Relaxed structures from a DFT study of interstitial H near the interface of amorphous Al2O3 on amorphous In3GaZn2O8

They can include metastable forms and reference structures, such as a clean host or a free molecule. Learned potentials proposed many of the starting structures, and made any amorphous part.

A periodic cell (Al104Ga20HIn60O316Zn40, charge -1), relaxed in HSE06:
541
Lattice="11 11 0 -11 11 0 0 0 26.1985" pbc="T T T"
O 0.916 4.866 0.015
O 0.559 10.215 0.091
O 0.315 21.023 0.186
In -2.693 3.546 0.288
O 7.533 9.445 0.275
O -5.649 6.902 0.439
O 5.41 7.141 0.387
H -2.326 10.955 0.438
In -2.79 14.502 0.43
In 2.527 14.694 0.617
In 2.582 3.674 0.712
O -3.868 9.067 0.694
Zn 3.589 11.361 0.725
Zn 6.925 11.228 0.813
Zn -7.365 11.287 0.757
Zn -4.094 11.022 0.855
O -1.872 5.246 1.024
O -1.816 16.179 0.969
Ga -5.317 16.292 0.979
In 3.409 7.481 1.071
O 1.308 7.823 1.09
In -1.877 9.281 1.144
O -4.963 14.233 1.11
O 5.964 14.2 1.148
Ga 5.654 16.158 1.08
In 3.408 18.39 1.121
O 1.279 18.691 1.139
In -1.599 20.069 1.08
In -0.129 6.33 1.232
O 3.829 5.215 1.399
In 0.078 16.977 1.429
O 3.777 16.115 1.497
Zn 0.04 2.29 1.559
Zn 0.022 13.381 1.616
O -1.827 2.298 1.662
O -7.726 9.61 1.709
O 3.271 9.708 1.713
O -1.837 13.269 1.758
Zn -9.657 9.731 1.944
Zn 1.305 9.806 1.913
O -7.593 12.951 1.863
O 3.272 13.019 1.926
O 0.985 14.976 2.26
O -1.582 7.572 2.385
O 5.853 11.126 2.428
O -1.531 18.453 2.394
O 1.321 3.432 2.486
O -5.173 11.097 2.508
O 8.859 10.493 2.562
O -10.132 11.697 2.554
O 0.83 11.807 2.623
Zn -2.597 5.749 2.749
In -5.604 13.12 2.749
O -4.503 16.747 2.668
Zn -2.56 16.706 2.701
O -4.538 5.669 2.765
In 5.334 13.113 2.777
O -2.17 10.417 2.93
O 3.887 7.28 3.101
O -7.069 7.255 3.16
Zn 4.113 5.171 3.4
Ga -8.718 12.698 3.402
Zn -2.14 2.697 3.501
O 0.536 6.454 3.482
Ga 10.33 11.049 3.51
Ga 2.34 12.535 3.495
Zn 4.102 16.145 3.458
O 0.308 9.43 3.643
In 4.238 9.441 3.557
In -6.747 9.517 3.557
Ga -0.646 11.07 3.638
Zn -2.108 13.675 3.599
O 0.584 17.49 3.623
O 0.23 20.394 3.641
O 7.152 12.952 3.942
O -1.574 4.482 3.986
O -3.84 12.966 3.984
O -1.579 15.499 4.016
Ga -0.806 7.73 4.077
In 7.25 10.697 4.147
O -6.259 14.511 4.138
Ga -0.789 18.714 4.11
Zn 2.268 7.091 4.222
O 6.121 8.93 4.164
O 4.718 14.469 4.2
In 0.632 4.412 4.251
O -4.944 8.949 4.338
In -3.777 10.687 4.272
O 3.508 11.33 4.296
O -7.57 11.389 4.273
In 0.645 15.43 4.311
Zn 2.337 18.1 4.304
O -0.978 1.469 4.583
In -4.631 6.911 4.592
In 6.429 6.908 4.559
O -0.928 12.488 4.724
O 2.647 5.274 4.803
O 1.769 13.581 4.902
O 2.658 16.261 4.871
O 1.763 2.571 4.975
O -2.486 7.12 4.973
O -2.467 18.147 4.988
O -8.065 8.704 5.233
O 2.936 8.656 5.21
Zn 1.196 9.459 5.407
Zn 1.181 20.487 5.385
O 8.81 10.173 5.582
In -4.719 13.893 5.621
In 6.299 13.87 5.617
O -4.165 4.987 5.686
O -4.15 16 5.656
O -0.173 8.064 5.849
O -2.221 10.179 5.768
O -0.175 19.092 5.906
In -2.055 4.988 6.017
Zn -6.732 11.534 6.014
O -4.697 11.535 6.037
Zn 4.311 11.5 6.05
O 6.329 11.485 5.986
In -2.053 15.976 6.055
In 3.053 3.891 6.221
O 0.094 4.865 6.23
O 5.178 6.947 6.247
O -5.873 6.904 6.296
In 3.099 14.874 6.256
O 0.09 15.848 6.284
In 9.157 12.051 6.466
Zn 1.121 12.603 6.537
Zn 1.169 1.568 6.557
In -1.869 12.059 6.57
O -6.518 13.423 6.607
O 4.503 13.38 6.628
O -2.894 2.938 6.741
O -2.914 13.961 6.784
In -2.13 19.4 6.815
In -2.131 8.382 6.863
O -9.864 10.637 6.887
O 1.153 10.653 6.874
Zn 0.366 6.564 7.039
In 3.875 8.233 7.101
In -7.113 8.274 7.114
Zn 0.364 17.566 7.064
Zn -5.157 5.447 7.327
Zn -5.153 16.472 7.292
O -0.41 2.007 7.515
O -1.668 6.396 7.628
O -6.704 10.308 7.6
O 4.31 10.262 7.594
O -0.415 13.038 7.558
O -1.67 17.411 7.638
O 2.103 2.838 7.79
O 2.105 13.816 7.782
O 1.77 7.754 7.851
O 1.764 18.751 7.881
O -3.855 8.736 7.991
O 7.178 8.736 7.959
In 6.433 10.748 7.992
In -4.576 10.761 8.017
O 4.149 4.735 8.065
O 4.155 15.686 8.109
Ga 0.917 9.463 8.225
Ga 0.917 20.453 8.239
O 8.354 11.545 8.38
O -2.67 11.579 8.485
In -7.009 13.547 8.699
In 3.993 13.505 8.714
O -0.825 9.1 8.764
In 7.777 13.754 8.84
O -0.834 20.154 8.83
O -4.192 4.794 8.93
O -5.063 12.729 8.946
O 5.95 12.696 8.936
In -3.247 13.797 8.885
O -4.195 15.843 8.914
In 0.355 3.001 9.122
Zn -2.385 5.579 9.242
O -6.656 8.036 9.225
O 4.374 7.99 9.194
In 0.352 13.999 9.162
Zn -2.373 16.598 9.254
O -1.576 3.828 9.705
Zn 2.23 7.507 9.807
In 6.547 8.121 9.844
O -9.186 9.65 9.847
O 1.818 9.622 9.837
In -7.057 10.101 9.849
In 3.958 10.061 9.843
O -1.587 14.848 9.764
Zn 2.261 18.5 9.822
In -4.476 8.143 9.879
In 4.771 5.242 10.021
O 3.276 12.012 9.966
O -7.72 12.065 9.985
In 4.795 16.189 10.065
O 6.065 10.141 10.171
O -4.948 10.174 10.198
In 9.28 11.066 10.158
Ga -0.888 8.057 10.328
In -1.777 11.131 10.277
O -0.128 1.308 10.362
O 1.788 3.785 10.395
O -2.529 7.188 10.399
O -0.122 12.294 10.384
O 1.763 14.773 10.442
O -2.515 18.197 10.422
Ga -0.867 19.06 10.374
O 0.485 6.916 10.631
Zn -9.468 11.449 10.675
Zn 1.536 11.425 10.674
O 4.575 14.239 10.726
O -6.417 14.293 10.71
O 0.507 17.919 10.665
Zn 5.952 12.636 10.932
Zn -5.088 12.681 10.939
O 7.97 12.652 10.877
O 3.173 6.338 11.045
O -3.065 12.723 10.958
O -5.027 6.508 11.137
O 5.979 6.511 11.133
O 3.182 17.309 11.064
O -1.192 9.514 11.52
O -1.175 20.521 11.545
Ga -8.043 13.839 11.571
Ga 2.951 13.825 11.602
In 1.385 5.346 11.841
In -1.792 2.949 11.868
In -1.809 14.009 11.945
In 1.383 16.345 11.893
O -7.299 9.534 12.015
O 3.719 9.516 12.016
Zn -3.161 6.4 12.146
Zn -3.174 17.447 12.177
In -6.548 7.482 12.295
In 4.464 7.469 12.299
O 2.101 12.342 12.319
O -8.901 12.367 12.313
O -0.163 3.98 12.408
O -0.192 15.03 12.521
O -3.07 4.53 12.586
O -4.799 8.545 12.722
O -5.686 12.22 12.696
O 5.354 12.206 12.697
O -3.052 15.595 12.703
O 2.882 4.161 12.85
O 6.209 8.525 12.751
Zn -5.497 10.332 12.762
Zn 5.521 10.32 12.788
O 2.888 15.15 12.87
O -0.964 1.425 13.333
Ga -1.09 8.961 13.304
O -0.967 12.426 13.336
Ga -1.085 19.984 13.328
O -2.33 7.589 13.498
O -2.311 18.598 13.535
Ga 0.853 1.473 13.616
Ga 0.858 12.441 13.634
O 0.614 8.385 13.736
In 2.463 9.43 13.665
In -8.538 9.466 13.677
O 0.619 19.407 13.771
O 0.847 5.691 13.973
O 3.398 7.499 14.017
O 0.886 16.691 14.048
O 3.4 18.549 14.021
Al -0.061 4.228 14.126
Ga -5.119 12.998 14.227
Ga 5.919 13.019 14.218
O 5.687 14.862 14.239
Al -3.475 4.208 14.275
O -5.388 14.85 14.274
Al -3.6 15.197 14.315
Al -0.004 15.217 14.25
Zn 3.782 4.474 14.422
Zn 3.86 15.432 14.408
O -3.311 13.421 14.464
O 7.72 13.411 14.464
In -3.887 8.529 14.591
In 7.123 8.532 14.613
O 1.355 10.938 14.574
O -9.626 10.994 14.584
O -4.656 10.483 14.674
O 6.386 10.486 14.678
O 0.94 2.924 14.751
O -1.575 9.938 14.82
O 9.425 9.951 14.848
O 0.995 13.873 14.771
Al 0.738 7.087 14.945
O -1.575 4.512 14.972
Al 0.751 18.112 14.982
In -1.844 12.093 15.228
In 9.158 12.102 15.233
O -1.448 15.434 15.27
O -3.734 5.69 15.351
O -3.706 16.641 15.415
O -7.933 9.402 15.74
O 3.067 9.357 15.724
O -0.809 7.249 15.846
Al -2.036 5.954 15.925
Al -7.356 7.645 15.862
Al 3.63 7.616 15.869
O -5.374 7.685 15.949
O 5.629 7.655 15.945
O 4.06 16.776 15.905
O -0.792 18.269 15.889
O 4.043 5.767 15.954
O -5.764 12.566 15.955
O 5.282 12.576 15.953
Al -2.025 16.983 16.017
O 1.908 6.866 16.211
O 1.935 17.897 16.235
O 3 3.549 16.32
Al -1.231 8.958 16.296
Al 1.832 10.505 16.284
Al -9.167 10.556 16.289
Al -4.848 11.065 16.304
Al 6.182 11.072 16.306
O 3.055 14.527 16.298
Al -1.236 19.978 16.325
Al 5.759 5.849 16.434
Al -5.227 5.854 16.403
Al 1.213 2.679 16.509
Al 1.274 13.632 16.55
O -2.925 8.493 16.611
O 8.077 8.454 16.623
O -0.612 2.109 16.703
O -0.573 13.05 16.694
Al 2.405 16.2 16.691
Al 2.379 5.22 16.777
O -3.165 11.408 16.778
O 7.861 11.41 16.81
O 0.293 9.689 16.947
O 2.099 12.122 16.872
O -8.973 12.18 16.917
O 0.288 20.75 16.941
Al -6.467 13.872 16.977
Al 4.562 13.854 16.992
O 0.699 15.34 17.008
O 0.662 4.331 17.118
O 5.744 15.186 17.249
Al -1.202 14.636 17.253
O -5.27 15.176 17.251
O 5.51 9.837 17.352
O -5.503 9.853 17.397
Al -1.22 3.589 17.476
O -2.107 5.159 17.503
Al -4.462 8.284 17.483
Al 6.526 8.275 17.489
O -2.097 16.216 17.614
O -2.936 13.905 17.728
O -7.147 7.771 17.853
O 3.874 7.755 17.895
O 8.048 13.896 17.87
O -4.361 6.419 17.964
O -4.387 17.404 17.985
Al -3.718 4.476 18.123
Al -3.717 15.451 18.104
O 2.58 10.238 18.196
O -8.417 10.29 18.216
Al -6.925 9.424 18.333
Al 4.104 9.431 18.329
Al -3.078 12.268 18.316
Al 7.909 12.239 18.37
O 2.561 16.323 18.441
O 2.558 5.349 18.529
O 4.194 13.002 18.473
O -6.81 13.051 18.473
Al 0.862 9.606 18.694
Al 2.529 12.113 18.728
Al -8.472 12.165 18.742
O 1.447 13.596 18.732
Al 0.829 20.654 18.677
O 1.419 2.601 18.893
Al 2.693 17.988 18.925
Al 1.093 15.397 19.028
Al 1.111 4.402 19.137
Al 2.807 6.993 19.081
O -4.527 11.653 19.143
O -0.776 14.527 19.092
O 1.37 7.988 19.221
O -4.172 8.571 19.228
O 6.819 8.564 19.23
O 6.457 11.622 19.156
O 1.324 19.038 19.154
O -0.828 3.513 19.266
O -0.814 9.107 19.31
O -1.675 11.911 19.331
O -0.859 20.117 19.254
O 9.323 11.905 19.389
O 0.045 16.796 19.396
O 0.019 5.76 19.505
O 0.791 11.249 19.506
Al -0.118 12.886 19.454
Al -0.124 1.876 19.593
O -10.221 11.233 19.586
Al -3.778 6.852 19.686
Al -3.799 17.862 19.685
O -3.483 4.776 19.881
Al -0.323 7.455 19.941
O -3.47 15.672 19.855
Al -1.562 16.056 19.861
Al -0.349 18.461 19.882
O 4.535 9.552 20.048
Al 5.04 12.517 19.983
Al -5.93 12.561 19.971
O -2.09 17.823 20.008
Al -1.57 5.071 20.059
O -2.078 6.841 20.073
O -6.487 9.389 20.117
Al -1.523 10.396 20.248
Al -4.635 10.02 20.266
Al 6.322 9.997 20.282
Al 9.455 10.361 20.258
O -7.659 11.905 20.409
O 3.307 11.891 20.455
O 3.424 17.818 20.517
O 3.527 6.767 20.686
O -5.074 6.431 20.839
O 1.815 15.356 20.849
O 6.008 6.327 20.89
O 5.893 13.889 20.91
O 1.804 4.341 20.958
O -3.038 10.236 21.041
O 7.945 10.201 21.048
O -5.106 13.833 20.984
O 0.428 12.966 21.198
O 0.392 1.915 21.341
Al -6.189 7.792 21.282
Al -4.755 15.584 21.267
Al 6.113 15.687 21.277
Al 0.949 11.264 21.43
O -5.449 11.375 21.36
O 5.613 11.422 21.411
O 1.971 9.828 21.464
Al 3.722 10.367 21.474
Al -7.213 10.505 21.473
Al -10.074 11.197 21.481
O 0.137 7.449 21.648
O -8.934 9.848 21.556
O -1.158 15.67 21.563
Al 2.931 16.521 21.586
O 0.142 18.454 21.592
Al 2.92 5.487 21.723
Al 4.936 7.493 21.74
O 10.387 10.398 21.732
O -0.611 10.499 21.727
O -1.188 4.681 21.764
O -4.85 8.814 21.922
O 6.154 8.787 21.943
Al 1.35 14.146 22.037
Al 1.337 3.115 22.135
O 4.365 15.62 22.147
Al 6.449 12.78 22.228
O 4.301 4.551 22.316
Al -4.5 12.654 22.332
Al 1.647 8.229 22.376
Al 1.692 19.158 22.369
Al 0.096 16.779 22.461
Al 0.138 5.832 22.628
O -7.403 8.268 22.567
O 3.583 8.508 22.554
Al 7.546 9.546 22.621
Al -3.485 9.61 22.628
O 8.137 13.198 22.722
O -2.848 13.332 22.657
O -3.828 4.801 22.787
O 1.922 6.41 22.843
O -3.812 15.866 22.808
O 1.874 17.309 22.758
Al -2.257 3.93 22.949
O 2.779 13.54 22.939
Al -2.156 15.168 22.943
O -8.303 13.335 23.004
O -7.037 10.887 23.297
O 3.98 10.968 23.259
O 0.616 15.08 23.297
O 0.736 4.127 23.405
Al -0.614 10.067 23.409
O 1.09 11.525 23.354
O -2.042 19.86 23.428
Al -0.562 20.946 23.417
O 5.077 6.758 23.531
O -2.081 8.975 23.502
O -4.042 11.07 23.528
O -10.033 11.356 23.455
Al -6.927 14.308 23.524
Al 4.149 14.49 23.494
O 7.053 10.997 23.632
O -5.486 13.326 23.672
O 5.556 13.393 23.655
O -1.225 16.892 23.702
O 0.687 8.898 23.838
Al 2.705 11.996 23.792
O 0.72 19.757 23.846
Al -8.39 11.789 23.885
O -0.944 6.106 23.959
O -5.969 6.427 23.958
Al -4.548 16.82 24.117
Al -4.453 5.706 24.201
Al -6.912 7.842 24.191
Al 4.077 8.079 24.182
Al 8.353 12.206 24.224
Al -2.374 12.67 24.242
Al 5.381 10.871 24.33
Al -5.608 10.75 24.351
Al -1.811 18.36 24.395
Al -1.778 7.486 24.482
O -1.109 11.454 24.467
O -1.653 3.542 24.585
O 9.779 11.237 24.556
O -1.637 14.417 24.56
O -3.468 7.062 24.828
O -5.667 9.032 24.793
O 5.335 9.176 24.829
O -3.528 18.134 24.79
Al 0.07 14.896 24.939
Al 0.062 3.894 24.997
Al 0.49 0.561 25.336
O 2.767 8.076 25.303
Al 0.607 11.7 25.263
O -7.058 14.308 25.307
O 4.007 14.458 25.271
O 2.763 18.96 25.333
O -4.445 4.498 25.498
O 2.429 11.864 25.476
O -3.57 12.963 25.499
Al -5.32 13.572 25.548
O -4.643 15.697 25.463
Al 0.979 8.578 25.603
O -8.681 11.562 25.561
O 7.461 12.775 25.636
Al 5.689 13.645 25.567
Al 0.973 19.355 25.613
O 0.396 2.289 25.796
Al -4.618 8.016 25.814
Al 6.498 8.243 25.792
O 5.194 11.809 25.823
O -0.804 18.751 25.771
O -0.839 7.993 25.895
O -5.745 11.7 25.854
O 0.447 13.39 25.858
O 1.009 15.976 25.958
